Relaxed structures: Fm-3m YB12(110) on Fd-3m La2Zr2O7(110)

2 cells of YB12(110) on 1 of La2Zr2O7(110), with [001] along [1-10]; the film is strained by +1.8% and +1.8% in the plane and −0.3% along its normal. The learned potential PET-MAD placed the film on the substrate, for up to three pairs of terminations. DFT then relaxed up to 6 Å on each side of the interface, with the rest of the substrate held and the rest of the film rigid, and the same atoms of each slab alone.

The interface (96 B, 20 La, 70 O, 8 Y and 20 Zr atoms), relaxed in r2SCAN+rVV10:
214
Lattice="7.6252 0 0 0 10.7837 0 0 0 43.2" pbc="T T F"
O 1.7 8.136 6.521
O 5.925 8.134 6.527
La 3.809 9.623 6.75
Zr 0 9.255 6.847
O 1.493 0.008 7.074
O 6.132 0.007 7.073
O 3.814 0.68 8.395
La 1.927 6.744 8.527
La 5.697 6.744 8.522
O 0 2.134 8.616
O 3.813 5.228 8.605
O 3.81 8.34 8.561
Zr 1.81 1.202 8.69
Zr 5.815 1.199 8.69
O 0 5.549 8.674
O 0.003 8.571 8.68
O 2.254 2.711 10.067
O 5.368 2.712 10.062
O 1.597 10.747 10.213
O 6.027 10.748 10.214
Zr 3.811 4.118 10.373
La 7.624 4.053 10.367
La 3.812 9.314 10.603
Zr 0 9.361 10.593
O 2.242 5.39 10.877
O 5.381 5.387 10.882
O 1.597 8.108 10.855
O 6.028 8.105 10.85
O 3.813 0 12.412
La 1.906 1.348 12.412
La 5.719 1.348 12.412
O 0 2.696 12.412
O 3.813 3.158 12.412
O 0 5.854 12.412
Zr 1.906 6.74 12.412
Zr 5.719 6.74 12.412
O 3.813 7.626 12.412
O 0 10.322 12.412
O 2.233 5.392 13.992
O 5.392 5.392 13.992
O 1.579 8.088 13.992
O 6.046 8.088 13.992
La 0 4.044 14.319
Zr 3.813 4.044 14.319
Zr 0 9.436 14.319
La 3.813 9.436 14.319
O 1.579 0 14.646
O 6.046 0 14.646
O 2.233 2.696 14.646
O 5.392 2.696 14.646
O 3.813 0.462 16.225
Zr 1.906 1.348 16.225
Zr 5.719 1.348 16.225
O 0 2.234 16.225
O 3.813 4.93 16.225
O 0 5.392 16.225
La 1.906 6.74 16.225
La 5.719 6.74 16.225
O 3.813 8.088 16.225
O 0 8.55 16.225
O 1.579 0 17.805
O 6.046 0 17.805
O 2.233 2.696 17.805
O 5.392 2.696 17.805
La 0 4.044 18.131
Zr 3.813 4.044 18.131
Zr 0 9.436 18.131
La 3.813 9.436 18.131
O 2.233 5.392 18.458
O 5.392 5.392 18.458
O 1.579 8.088 18.458
O 6.046 8.088 18.458
O 3.813 0 20.038
La 1.906 1.348 20.038
La 5.719 1.348 20.038
O 0 2.696 20.038
O 3.813 3.158 20.038
O 0 5.854 20.038
Zr 1.906 6.74 20.038
Zr 5.719 6.74 20.038
O 3.813 7.626 20.038
O 0 10.322 20.038
O 2.284 5.284 21.491
O 5.392 5.344 21.577
O 1.467 8.105 21.599
O 6.111 8.023 21.741
La 3.722 9.302 21.939
Zr 0.003 9.466 21.885
Zr 3.811 4.025 22.006
La 0.109 4.109 22.033
O 5.838 10.687 21.991
O 1.73 10.759 22.029
O 5.389 2.629 22.325
O 2.263 2.634 22.41
Zr 5.893 1.111 23.559
Zr 1.715 1.113 23.659
O 0.002 2.211 23.711
O 0.134 5.685 23.749
La 5.643 6.601 23.692
O 3.794 0.445 23.845
O 3.864 5.029 23.865
O 7.624 10.285 23.871
O 3.731 8.068 23.989
La 2.105 6.338 24.6
O 6.192 8.324 25.477
O 5.925 0.603 25.576
O 1.67 0.469 25.712
O 1.603 8.595 25.742
La 3.889 9.776 25.744
Zr 7.403 9.87 26.008
B 1.803 0.705 27.07
B 1.75 8.434 27.105
Y 5.685 1.914 27.337
Y 5.728 7.246 27.392
B 1.832 3.579 27.606
B 1.839 5.529 27.604
B 3.255 6.34 28.03
B 0.474 0.997 28.134
B 3.191 1.011 28.059
B 0.447 2.775 28.085
B 3.24 2.785 28.07
B 5.661 4.582 28.066
B 0.456 6.343 28.086
B 3.168 8.104 28.066
B 5.698 9.89 28.095
B 0.475 8.12 28.194
B 4.413 0.091 28.91
B 4.498 3.646 28.945
B 4.375 9.029 28.927
B 6.894 0.094 28.966
B 1.848 1.981 28.978
B 6.809 3.64 28.95
B 4.482 5.48 28.952
B 6.834 5.47 28.97
B 1.859 7.094 28.958
B 6.934 9.032 29.028
Y 1.845 9.96 29.737
B 5.645 0.973 29.938
B 5.642 8.155 29.938
B 5.651 2.729 29.975
Y 1.845 4.56 29.962
B 5.652 6.391 29.975
B 4.318 0.066 30.741
B 1.842 1.929 30.706
B 1.846 7.185 30.694
B 4.32 9.06 30.742
B 6.972 0.068 30.767
B 4.358 3.666 30.77
B 6.947 3.664 30.77
B 4.346 5.466 30.771
B 6.96 5.469 30.777
B 6.961 9.056 30.792
B 0.587 0.953 31.588
B 3.088 0.95 31.58
B 0.544 2.787 31.594
B 3.139 2.784 31.598
B 0.558 6.343 31.608
B 3.126 6.343 31.611
B 0.59 8.169 31.569
B 3.086 8.172 31.558
B 5.652 4.585 31.674
B 5.641 9.971 31.655
B 1.837 0.037 32.508
Y 5.651 1.851 32.509
B 1.841 3.664 32.51
B 1.837 5.428 32.508
Y 5.651 7.243 32.509
B 1.841 9.056 32.51
B 0.578 0.951 33.395
B 3.1 0.951 33.392
B 0.488 2.765 33.362
B 3.19 2.765 33.364
B 5.651 4.613 33.399
B 0.578 6.343 33.395
B 3.1 6.342 33.392
B 0.488 8.156 33.362
B 3.19 8.156 33.364
B 5.651 10.005 33.399
B 1.838 2.003 34.164
B 1.838 7.395 34.164
B 4.292 0.032 34.253
B 7.016 0.029 34.255
B 4.404 3.619 34.254
B 6.9 3.62 34.253
B 4.292 5.424 34.253
B 7.016 5.421 34.255
B 4.404 9.01 34.254
B 6.9 9.011 34.253
B 5.653 2.638 35.132
Y 1.841 4.546 35.067
B 5.653 8.03 35.132
Y 1.841 9.938 35.067
B 5.651 0.877 35.264
B 5.651 6.269 35.264
B 1.838 2.147 35.899
B 1.838 7.539 35.899
B 4.154 0.083 36.073
B 7.154 0.088 36.08
B 4.154 5.474 36.073
B 7.154 5.48 36.08
B 4.597 3.583 36.172
B 6.704 3.582 36.171
B 4.597 8.975 36.172
B 6.704 8.974 36.171
B 0.287 2.497 36.585
B 3.387 2.5 36.597
B 5.655 4.984 36.577
B 0.287 7.889 36.585
B 3.387 7.891 36.597
B 5.655 10.376 36.577
B 0.946 0.946 36.752
B 2.741 0.949 36.756
B 0.946 6.338 36.752
B 2.741 6.341 36.756

The strained slab of Fm-3m YB12(110) alone (96 B and 8 Y atoms), relaxed in r2SCAN+rVV10:
104
Lattice="7.6252 0 0 0 10.7837 0 0 0 22.4" pbc="T T F"
Y 5.628 1.734 6.415
Y 5.628 7.118 6.416
B 1.831 3.497 6.749
B 1.786 5.175 6.66
B 1.831 8.885 6.748
B 1.784 10.557 6.658
B 0.392 2.613 7.148
B 3.243 2.605 7.136
B 0.39 8.003 7.147
B 3.245 7.995 7.134
B 0.634 0.929 7.22
B 5.633 4.745 7.189
B 0.621 6.319 7.217
B 5.633 10.149 7.195
B 3.001 0.922 7.254
B 3.014 6.312 7.25
B 4.57 3.556 7.943
B 6.695 3.559 7.945
B 4.573 8.949 7.94
B 6.692 8.952 7.943
B 1.821 2.081 8.06
B 4.281 5.386 8.095
B 6.982 5.39 8.088
B 1.821 7.467 8.056
B 4.274 10.779 8.097
B 6.989 10.782 8.09
B 5.632 0.897 8.946
B 5.633 2.645 9.022
B 5.632 6.29 8.951
B 5.632 8.039 9.023
Y 1.821 4.554 9.104
Y 1.821 9.944 9.106
B 1.819 1.951 9.805
B 4.354 3.645 9.814
B 6.911 3.643 9.818
B 1.819 7.342 9.803
B 4.353 9.038 9.812
B 6.911 9.036 9.816
B 4.31 0.058 9.871
B 6.959 0.058 9.864
B 4.309 5.449 9.87
B 6.959 5.449 9.863
B 0.558 0.972 10.698
B 3.081 0.972 10.699
B 0.508 2.786 10.683
B 3.131 2.786 10.68
B 0.559 6.364 10.697
B 3.081 6.363 10.698
B 0.509 8.178 10.681
B 3.13 8.178 10.679
B 5.634 4.6 10.753
B 5.634 9.992 10.753
B 1.819 0.027 11.61
Y 5.632 1.841 11.611
B 1.822 3.655 11.612
B 1.819 5.419 11.61
Y 5.632 7.233 11.611
B 1.822 9.046 11.612
B 0.559 0.941 12.497
B 3.082 0.941 12.494
B 0.469 2.755 12.464
B 3.171 2.755 12.466
B 5.632 4.603 12.5
B 0.559 6.333 12.497
B 3.082 6.332 12.494
B 0.469 8.147 12.464
B 3.171 8.146 12.466
B 5.632 9.995 12.5
B 1.819 1.993 13.266
B 1.819 7.385 13.266
B 4.273 0.022 13.355
B 6.997 0.019 13.357
B 4.385 3.609 13.356
B 6.881 3.61 13.355
B 4.273 5.414 13.355
B 6.997 5.411 13.357
B 4.385 9 13.356
B 6.881 9.002 13.355
B 5.634 2.628 14.234
Y 1.822 4.537 14.169
B 5.634 8.02 14.234
Y 1.822 9.928 14.169
B 5.633 0.867 14.366
B 5.633 6.259 14.366
B 1.82 2.138 15.001
B 1.82 7.529 15.001
B 4.135 0.073 15.175
B 7.135 0.078 15.181
B 4.135 5.465 15.175
B 7.135 5.47 15.181
B 4.579 3.573 15.274
B 6.685 3.572 15.272
B 4.579 8.965 15.274
B 6.685 8.964 15.272
B 0.268 2.487 15.687
B 3.368 2.49 15.699
B 5.636 4.974 15.679
B 0.268 7.879 15.687
B 3.368 7.881 15.699
B 5.636 10.366 15.679
B 0.927 0.936 15.854
B 2.722 0.939 15.858
B 0.927 6.328 15.854
B 2.722 6.331 15.858

The interface (96 B, 20 La, 70 O, 8 Y and 20 Zr atoms), relaxed in r2SCAN+rVV10:
214
Lattice="7.6252 0 0 0 10.7837 0 0 0 43.2" pbc="T T F"
O 1.7 8.136 6.633
O 5.925 8.134 6.638
La 3.809 9.623 6.861
Zr 0 9.255 6.958
O 1.493 0.008 7.185
O 6.132 0.007 7.185
O 3.814 0.68 8.506
La 1.927 6.744 8.639
La 5.697 6.744 8.633
O 0 2.134 8.727
O 3.813 5.228 8.716
O 3.81 8.34 8.672
Zr 1.81 1.202 8.802
Zr 5.815 1.199 8.801
O 0 5.549 8.785
O 0.003 8.571 8.791
O 2.254 2.711 10.178
O 5.368 2.712 10.174
O 1.597 10.747 10.324
O 6.027 10.748 10.326
Zr 3.811 4.118 10.484
La 7.624 4.053 10.479
La 3.812 9.314 10.714
Zr 0 9.361 10.705
O 2.242 5.39 10.988
O 5.381 5.387 10.993
O 1.597 8.108 10.966
O 6.028 8.105 10.962
O 3.813 0 12.524
La 1.906 1.348 12.524
La 5.719 1.348 12.524
O 0 2.696 12.524
O 3.813 3.158 12.524
O 0 5.854 12.524
Zr 1.906 6.74 12.524
Zr 5.719 6.74 12.524
O 3.813 7.626 12.524
O 0 10.322 12.524
O 2.233 5.392 14.103
O 5.392 5.392 14.103
O 1.579 8.088 14.103
O 6.046 8.088 14.103
La 0 4.044 14.43
Zr 3.813 4.044 14.43
Zr 0 9.436 14.43
La 3.813 9.436 14.43
O 1.579 0 14.757
O 6.046 0 14.757
O 2.233 2.696 14.757
O 5.392 2.696 14.757
O 3.813 0.462 16.336
Zr 1.906 1.348 16.336
Zr 5.719 1.348 16.336
O 0 2.234 16.336
O 3.813 4.93 16.336
O 0 5.392 16.336
La 1.906 6.74 16.336
La 5.719 6.74 16.336
O 3.813 8.088 16.336
O 0 8.55 16.336
O 1.579 0 17.916
O 6.046 0 17.916
O 2.233 2.696 17.916
O 5.392 2.696 17.916
La 0 4.044 18.243
Zr 3.813 4.044 18.243
Zr 0 9.436 18.243
La 3.813 9.436 18.243
O 2.233 5.392 18.569
O 5.392 5.392 18.569
O 1.579 8.088 18.569
O 6.046 8.088 18.569
O 3.813 0 20.149
La 1.906 1.348 20.149
La 5.719 1.348 20.149
O 0 2.696 20.149
O 3.813 3.158 20.149
O 0 5.854 20.149
Zr 1.906 6.74 20.149
Zr 5.719 6.74 20.149
O 3.813 7.626 20.149
O 0 10.322 20.149
O 1.653 8.291 21.457
O 5.974 8.29 21.457
O 2.245 5.399 21.758
O 5.376 5.397 21.754
Zr 0 9.287 21.93
Zr 3.811 4.105 22.139
La 3.816 9.142 22.075
La 7.623 4.154 22.172
O 2.227 2.6 22.386
O 5.395 2.602 22.385
O 1.399 10.586 23.001
O 6.215 10.588 22.99
O 0 8.12 23.624
Zr 1.845 1.448 24.011
Zr 5.775 1.446 24.007
O 7.623 2.291 24.019
O 3.811 4.827 24.049
O 3.813 8.023 23.997
O 7.622 5.378 24.053
O 3.811 1.02 24.452
La 2.009 6.373 24.549
La 5.611 6.369 24.562
Zr 0.001 9.551 24.972
O 1.394 0.195 25.741
O 6.23 0.194 25.738
O 1.369 8.354 25.889
O 6.256 8.354 25.889
La 3.813 9.588 26.028
B 3.812 7.18 27.162
B 1.426 10.671 27.166
B 6.197 10.67 27.164
B 0.907 3.448 27.288
B 6.716 3.447 27.288
B 1.366 8.783 27.265
B 6.258 8.783 27.265
B 1.473 5 27.405
B 6.151 5 27.404
B 3.811 2.02 27.588
B 2.724 6.049 27.863
B 4.901 6.05 27.863
B 2.314 2.599 28.014
B 5.31 2.598 28.016
B -0.001 9.801 27.952
B 2.611 0.731 28.053
B 5.012 0.731 28.051
B 2.506 7.878 28.149
B 7.624 4.65 28.213
B 5.118 7.879 28.15
B 3.812 3.404 28.788
Y -0.001 1.582 28.936
B 3.812 5.12 28.902
Y -0.001 7.048 28.949
B 3.812 10.56 28.95
B 3.812 8.801 28.953
B 2.558 0.723 29.85
B 5.066 0.724 29.848
B 2.478 2.547 29.833
B 5.146 2.549 29.834
B 2.597 6.125 29.821
B 5.028 6.126 29.821
B -0.001 9.777 29.755
B 0 4.538 29.911
B 2.511 7.922 29.874
B 5.113 7.923 29.875
B 3.812 1.708 30.712
B 1.265 3.46 30.677
B 6.358 3.461 30.679
B 1.381 5.266 30.704
B 6.243 5.267 30.702
B 1.28 8.84 30.679
B 6.343 8.841 30.68
B 1.305 10.639 30.673
B 6.32 10.64 30.672
B 3.812 7.095 30.756
B 0 0.754 31.526
B 7.624 2.534 31.531
B 0 6.126 31.46
B 7.624 7.925 31.528
Y 3.812 4.326 31.56
Y 3.812 9.717 31.586
B 3.812 1.649 32.454
B 1.279 3.443 32.471
B 6.344 3.442 32.473
B 1.275 5.249 32.476
B 6.348 5.248 32.474
B 3.812 7.04 32.454
B 1.279 8.835 32.471
B 6.344 8.834 32.473
B 1.275 10.641 32.476
B 6.348 10.64 32.474
B 2.487 0.754 33.31
B 5.138 0.754 33.308
B 5.135 2.55 33.31
B 2.49 2.551 33.309
B 2.487 6.146 33.31
B 5.138 6.145 33.308
B 2.49 7.943 33.309
B 5.135 7.942 33.31
B 7.623 4.337 33.365
B 7.623 9.729 33.365
Y 7.624 1.648 34.071
B 3.81 3.474 34.093
B 3.812 5.227 34.089
Y 7.624 7.039 34.071
B 3.81 8.866 34.093
B 3.812 10.618 34.089
B 2.603 0.728 35.126
B 5.023 0.729 35.122
B 2.612 2.58 35.13
B 5.01 2.582 35.13
B 0.003 4.329 35.12
B 2.603 6.12 35.126
B 5.023 6.121 35.122
B 2.612 7.971 35.13
B 5.01 7.974 35.13
B 0.003 9.721 35.12
B 3.812 1.645 35.958
B 1.384 3.486 35.981
B 6.242 3.489 35.976
B 1.376 5.216 35.983
B 6.253 5.219 35.974
B 3.812 7.037 35.958
B 1.384 8.878 35.981
B 6.242 8.881 35.976
B 1.376 10.608 35.983
B 6.253 10.611 35.974
B 0.001 0.716 36.428
B 7.622 2.603 36.415
B 0.001 6.108 36.428
B 7.622 7.995 36.415
Y 3.808 4.357 36.637
Y 3.808 9.748 36.637

The strained slab of Fm-3m YB12(110) alone (96 B and 8 Y atoms), relaxed in r2SCAN+rVV10:
104
Lattice="7.6252 0 0 0 10.7837 0 0 0 22.4" pbc="T T F"
B 0.891 5.223 6.526
B 6.719 5.223 6.525
B 0.891 10.615 6.526
B 6.719 10.615 6.525
B 1.444 3.66 6.651
B 6.167 3.66 6.65
B 1.444 9.052 6.651
B 6.167 9.052 6.65
B 3.805 1.268 6.773
B 3.805 6.66 6.773
B 2.608 2.558 7.138
B 5.002 2.558 7.139
B 2.608 7.95 7.138
B 5.002 7.95 7.139
B 2.287 0.71 7.218
B 5.323 0.71 7.217
B 2.287 6.102 7.218
B 5.323 6.102 7.217
B 7.617 4.039 7.469
B 7.617 9.431 7.469
B 3.805 5.27 7.884
B 3.805 10.662 7.884
B 3.805 3.526 8.018
B 3.805 8.918 8.018
Y 7.618 1.667 8.155
Y 7.618 7.059 8.155
B 2.489 0.76 9.028
B 5.122 0.761 9.027
B 2.631 2.584 9.047
B 4.979 2.585 9.048
B 2.489 6.152 9.028
B 5.122 6.153 9.027
B 2.631 7.976 9.047
B 4.979 7.977 9.048
B 7.618 4.124 9.163
B 7.618 9.516 9.163
B 3.805 1.555 9.929
B 1.398 3.433 9.937
B 6.211 3.434 9.938
B 1.277 5.231 9.905
B 6.334 5.231 9.904
B 3.805 6.947 9.929
B 1.398 8.825 9.937
B 6.212 8.826 9.938
B 1.277 10.622 9.905
B 6.334 10.623 9.904
B 7.618 0.767 10.72
B 7.618 2.581 10.67
B 7.618 6.158 10.72
B 7.618 7.973 10.67
Y 3.805 4.362 10.773
Y 3.805 9.754 10.773
B 3.805 1.642 11.682
B 1.272 3.436 11.698
B 6.338 3.435 11.7
B 1.268 5.242 11.703
B 6.342 5.241 11.701
B 3.805 7.034 11.682
B 1.272 8.828 11.698
B 6.338 8.827 11.7
B 1.268 10.634 11.703
B 6.342 10.633 11.701
B 2.48 0.747 12.538
B 5.131 0.747 12.536
B 2.484 2.544 12.536
B 5.128 2.543 12.538
B 2.48 6.139 12.538
B 5.131 6.138 12.536
B 2.484 7.936 12.536
B 5.128 7.935 12.538
B 7.617 4.33 12.592
B 7.617 9.722 12.592
Y 7.617 1.641 13.298
B 3.803 3.468 13.32
B 3.806 5.22 13.316
Y 7.617 7.032 13.298
B 3.803 8.86 13.32
B 3.806 10.612 13.316
B 5.016 0.722 14.35
B 7.621 4.322 14.348
B 5.016 6.114 14.35
B 7.621 9.714 14.348
B 2.596 0.721 14.353
B 2.606 2.573 14.358
B 5.003 2.575 14.357
B 2.596 6.113 14.353
B 2.606 7.965 14.358
B 5.003 7.967 14.357
B 3.805 1.638 15.186
B 1.377 3.479 15.209
B 6.236 3.482 15.203
B 1.369 5.209 15.211
B 6.246 5.212 15.201
B 3.805 7.03 15.186
B 1.377 8.871 15.209
B 6.236 8.874 15.203
B 1.369 10.601 15.211
B 6.246 10.604 15.201
B 7.615 2.596 15.643
B 7.615 7.988 15.643
B 7.62 0.709 15.655
B 7.62 6.101 15.655
Y 3.801 4.35 15.864
Y 3.801 9.742 15.864

The interface (96 B, 20 La, 70 O, 8 Y and 20 Zr atoms), relaxed in r2SCAN+rVV10:
214
Lattice="7.6252 0 0 0 10.7837 0 0 0 44.8" pbc="T T F"
O 1.7 8.136 6.7
O 5.925 8.134 6.706
La 3.809 9.623 6.928
Zr 0 9.255 7.026
O 1.493 0.008 7.253
O 6.132 0.007 7.252
O 3.814 0.68 8.573
La 1.927 6.744 8.706
La 5.697 6.744 8.7
O 3.81 8.34 8.739
O 0 2.134 8.794
O 3.813 5.228 8.783
Zr 1.81 1.202 8.869
Zr 5.815 1.199 8.868
O 0 5.549 8.852
O 0.003 8.571 8.859
O 2.254 2.711 10.245
O 5.368 2.712 10.241
O 1.597 10.747 10.391
O 6.027 10.748 10.393
La 7.624 4.053 10.546
Zr 3.811 4.118 10.552
La 3.812 9.314 10.781
Zr 0 9.361 10.772
O 1.597 8.108 11.034
O 6.028 8.105 11.029
O 2.242 5.39 11.056
O 5.381 5.387 11.061
O 3.813 0 12.591
La 1.906 1.348 12.591
La 5.719 1.348 12.591
O 0 2.696 12.591
O 3.813 3.158 12.591
O 0 5.854 12.591
Zr 1.906 6.74 12.591
Zr 5.719 6.74 12.591
O 3.813 7.626 12.591
O 0 10.322 12.591
O 2.233 5.392 14.171
O 5.392 5.392 14.171
O 1.579 8.088 14.171
O 6.046 8.088 14.171
La 0 4.044 14.497
Zr 3.813 4.044 14.497
Zr 0 9.436 14.497
La 3.813 9.436 14.497
O 1.579 0 14.824
O 6.046 0 14.824
O 2.233 2.696 14.824
O 5.392 2.696 14.824
O 3.813 0.462 16.404
Zr 1.906 1.348 16.404
Zr 5.719 1.348 16.404
O 0 2.234 16.404
O 3.813 4.93 16.404
O 0 5.392 16.404
La 1.906 6.74 16.404
La 5.719 6.74 16.404
O 3.813 8.088 16.404
O 0 8.55 16.404
O 1.579 0 17.983
O 6.046 0 17.983
O 2.233 2.696 17.983
O 5.392 2.696 17.983
La 0 4.044 18.31
Zr 3.813 4.044 18.31
Zr 0 9.436 18.31
La 3.813 9.436 18.31
O 2.233 5.392 18.637
O 5.392 5.392 18.637
O 1.579 8.088 18.637
O 6.046 8.088 18.637
O 3.813 0 20.216
La 1.906 1.348 20.216
La 5.719 1.348 20.216
O 0 2.696 20.216
O 3.813 3.158 20.216
O 0 5.854 20.216
Zr 1.906 6.74 20.216
Zr 5.719 6.74 20.216
O 3.813 7.626 20.216
O 0 10.322 20.216
O 2.224 5.386 21.767
O 5.386 5.386 21.762
O 1.596 8.106 21.766
O 6.016 8.106 21.787
Zr 0.001 9.342 22.076
La 3.806 9.325 22.096
La 0.004 4.074 22.224
Zr 3.804 4.133 22.224
O 1.614 10.762 22.423
O 2.245 2.719 22.505
O 6.05 10.765 22.491
O 5.383 2.718 22.567
Zr 1.867 1.266 23.887
Zr 5.8 1.295 23.936
O 7.588 5.524 23.926
O 0.028 2.12 24.039
O 3.797 5.159 24.002
O 0.029 8.535 23.953
La 1.908 6.684 24.117
La 5.652 6.684 24.079
O 3.729 8.248 24.089
O 3.838 0.678 24.192
O 1.577 0.011 25.511
O 6.136 0.142 25.727
Zr 0.167 9.396 25.798
O 5.873 8.266 25.957
La 3.701 9.707 26.021
O 1.525 7.939 26.265
B 6.118 0.041 27.184
B 6.056 8.427 27.34
B 5.823 4.035 27.42
B 4.164 4.286 27.546
B 4.695 2.713 27.745
B 4.916 1.013 27.98
B 6.955 4.868 28.049
B 5.122 5.613 27.991
B 7.034 9.655 28.025
Y 0.646 7.246 28.302
B 5.357 7.284 28.357
B 3.376 3.359 28.659
B 3.502 5.254 28.671
Y 7.382 1.744 28.784
B 3.565 9.017 28.828
B 3.639 10.727 28.76
B 2.311 0.797 29.573
B 4.936 2.494 29.572
B 2.245 2.561 29.605
B 4.941 0.763 29.729
B 7.432 4.787 29.707
B 2.555 6.174 29.742
B 4.82 6.185 29.718
B 2.56 8.02 29.726
B 7.406 9.585 29.692
B 4.836 7.951 29.833
B 1.017 3.494 30.443
B 6.194 3.451 30.444
B 1.201 8.893 30.498
B 1.06 10.708 30.458
B 6.197 10.714 30.534
B 3.62 1.692 30.577
B 5.99 5.221 30.619
B 1.231 5.317 30.552
B 6.036 8.944 30.629
B 3.667 7.063 30.736
B 7.426 6.182 31.118
B 7.431 7.993 31.142
B 7.445 0.826 31.391
B 7.422 2.586 31.376
Y 3.586 4.351 31.401
Y 3.63 9.833 31.376
B 3.626 1.702 32.282
B 1.065 3.518 32.27
B 6.157 3.519 32.284
B 1.03 5.351 32.321
B 1.056 8.875 32.28
B 1.067 10.706 32.304
B 6.172 10.67 32.309
B 6.206 5.348 32.354
B 3.629 7.089 32.369
B 6.227 8.844 32.37
B 2.33 2.621 33.131
B 2.33 8.013 33.131
B 2.306 0.827 33.191
B 4.938 0.806 33.184
B 4.947 2.601 33.207
B 7.424 4.403 33.221
B 2.306 6.219 33.191
B 4.938 6.198 33.184
B 4.947 7.993 33.207
B 7.424 9.795 33.221
Y 7.431 1.706 34.031
B 3.624 3.529 33.966
B 3.626 5.281 33.973
Y 7.431 7.098 34.031
B 3.624 8.921 33.966
B 3.626 10.673 33.973
B 2.397 2.583 34.891
B 2.397 7.975 34.891
B 2.429 0.751 34.972
B 4.826 0.813 34.989
B 4.805 2.671 35.02
B 7.45 4.382 34.963
B 2.429 6.143 34.972
B 4.826 6.205 34.989
B 4.805 8.063 35.02
B 7.45 9.774 34.963
B 1.179 3.478 35.686
B 1.179 8.869 35.686
B 1.195 5.215 35.823
B 6.072 5.31 35.817
B 1.195 10.607 35.823
B 6.072 10.702 35.817
B 3.609 1.718 35.897
B 6.036 3.594 35.851
B 3.609 7.11 35.897
B 6.036 8.985 35.851
B 7.399 2.723 36.406
B 7.399 8.114 36.406
B 7.384 0.85 36.472
B 7.384 6.242 36.472
Y 3.573 4.458 36.696
Y 3.573 9.849 36.696
B 0.965 3.805 37.418
B 0.965 9.197 37.418
B 0.766 0.037 37.628
B 3.27 1.748 37.557
B 0.766 5.429 37.628
B 3.27 7.14 37.557
B 2.062 2.721 37.924
B 2.062 8.113 37.924
B 1.931 1.058 38.081
B 1.931 6.45 38.081

The strained slab of Fm-3m YB12(110) alone (96 B and 8 Y atoms), relaxed in r2SCAN+rVV10:
104
Lattice="7.6252 0 0 0 10.7837 0 0 0 24" pbc="T T F"
B 5.654 4.393 6.605
B 5.833 8.895 6.909
B 5.751 10.606 6.93
B 4.096 4.384 6.961
B 4.7 2.831 7.184
B 4.69 5.931 7.172
B 4.866 1.144 7.29
B 4.878 7.615 7.323
B 6.961 4.38 7.424
B 7.084 9.781 7.362
Y 7.432 1.621 8.147
Y 7.449 7.161 8.149
B 3.652 8.846 8.238
B 3.664 10.688 8.219
B 3.51 3.488 8.252
B 3.503 5.279 8.253
B 2.328 7.958 8.936
B 2.344 0.799 8.95
B 2.321 2.536 9.016
B 4.957 2.551 9.01
B 7.505 4.378 8.954
B 2.317 6.223 9.034
B 4.97 6.247 8.979
B 7.47 9.799 9
B 4.994 0.804 9.091
B 5 7.986 9.095
B 1.096 3.442 9.847
B 6.183 3.479 9.85
B 6.204 5.319 9.824
B 1.105 8.862 9.825
B 3.657 1.636 9.936
B 1.096 5.318 9.875
B 3.661 7.146 9.929
B 6.217 8.888 9.926
B 1.129 10.691 9.856
B 6.211 10.689 9.919
Y 3.618 4.386 10.738
Y 3.661 9.786 10.726
B 7.476 0.823 10.762
B 7.448 2.567 10.763
B 7.451 6.221 10.764
B 7.474 7.963 10.772
B 3.657 1.664 11.637
B 1.112 3.501 11.632
B 6.18 5.29 11.645
B 3.659 7.107 11.634
B 1.131 8.897 11.627
B 6.187 3.48 11.669
B 1.092 5.307 11.669
B 6.212 8.87 11.706
B 1.11 10.7 11.665
B 6.207 10.686 11.689
B 2.335 0.813 12.531
B 4.967 0.793 12.525
B 2.359 2.607 12.472
B 4.976 2.587 12.547
B 2.335 6.205 12.531
B 4.967 6.184 12.525
B 2.359 7.999 12.472
B 4.976 7.979 12.547
B 7.453 4.389 12.562
B 7.453 9.781 12.562
B 3.653 3.515 13.306
B 3.656 5.267 13.314
B 3.653 8.907 13.306
B 3.656 10.659 13.314
Y 7.461 1.692 13.371
Y 7.461 7.084 13.371
B 2.426 2.569 14.231
B 2.426 7.961 14.231
B 2.458 0.737 14.313
B 4.856 0.799 14.329
B 7.479 4.368 14.303
B 2.458 6.129 14.313
B 4.856 6.191 14.329
B 7.479 9.76 14.303
B 4.835 2.657 14.361
B 4.835 8.049 14.361
B 1.209 3.464 15.027
B 1.209 8.855 15.027
B 3.639 1.705 15.237
B 6.065 3.58 15.191
B 1.224 5.201 15.164
B 6.101 5.296 15.157
B 3.639 7.096 15.237
B 6.065 8.971 15.191
B 1.224 10.593 15.164
B 6.101 10.688 15.157
B 7.429 2.708 15.747
B 7.429 8.1 15.747
B 7.414 0.836 15.812
B 7.414 6.228 15.812
Y 3.603 4.444 16.036
Y 3.603 9.835 16.036
B 0.994 3.791 16.758
B 0.994 9.183 16.758
B 3.299 1.734 16.898
B 3.299 7.126 16.898
B 0.796 0.023 16.968
B 0.796 5.415 16.968
B 2.091 2.708 17.265
B 2.091 8.099 17.265
B 1.96 1.044 17.422
B 1.96 6.436 17.422
